Relaxed crystal structures

CaAgSb (Pnma), relaxed in r2SCAN+rVV10:
{"group": "Pnma", "cell": {"a": 7.661, "b": 4.566, "c": 8.423}, "sites": [["Ca", "4c", 0.0217, 0.25, 0.6932], ["Ag", "4c", 0.138, 0.25, 0.0632], ["Sb", "4c", 0.2565, 0.25, 0.3846]]}

CaCdGe (P-62m), relaxed in r2SCAN+rVV10:
{"group": "P-62m", "cell": {"a": 7.268, "c": 4.45}, "sites": [["Ca", "3f", 0.5805, 0, 0], ["Cd", "3g", 0.254, 0, 0.5], ["Ge", "1a", 0, 0, 0], ["Ge", "2d", "1/3", "2/3", 0.5]]}

CaCdSi (P-62m), relaxed in r2SCAN+rVV10:
{"group": "P-62m", "cell": {"a": 7.191, "c": 4.425}, "sites": [["Ca", "3f", 0.5796, 0, 0], ["Cd", "3g", 0.2544, 0, 0.5], ["Si", "1a", 0, 0, 0], ["Si", "2d", "1/3", "2/3", 0.5]]}

CaCdSi (Pnma), relaxed in r2SCAN+rVV10:
{"group": "Pnma", "cell": {"a": 7.427, "b": 4.409, "c": 8.126}, "sites": [["Ca", "4c", 0.0158, 0.25, 0.6859], ["Cd", "4c", 0.1549, 0.25, 0.0672], ["Si", "4c", 0.268, 0.25, 0.388]]}

CaCdSn (P-62m), relaxed in r2SCAN+rVV10:
{"group": "P-62m", "cell": {"a": 7.611, "c": 4.668}, "sites": [["Ca", "3f", 0.5738, 0, 0], ["Cd", "3g", 0.2512, 0, 0.5], ["Sn", "1a", 0, 0, 0], ["Sn", "2d", "1/3", "2/3", 0.5]]}
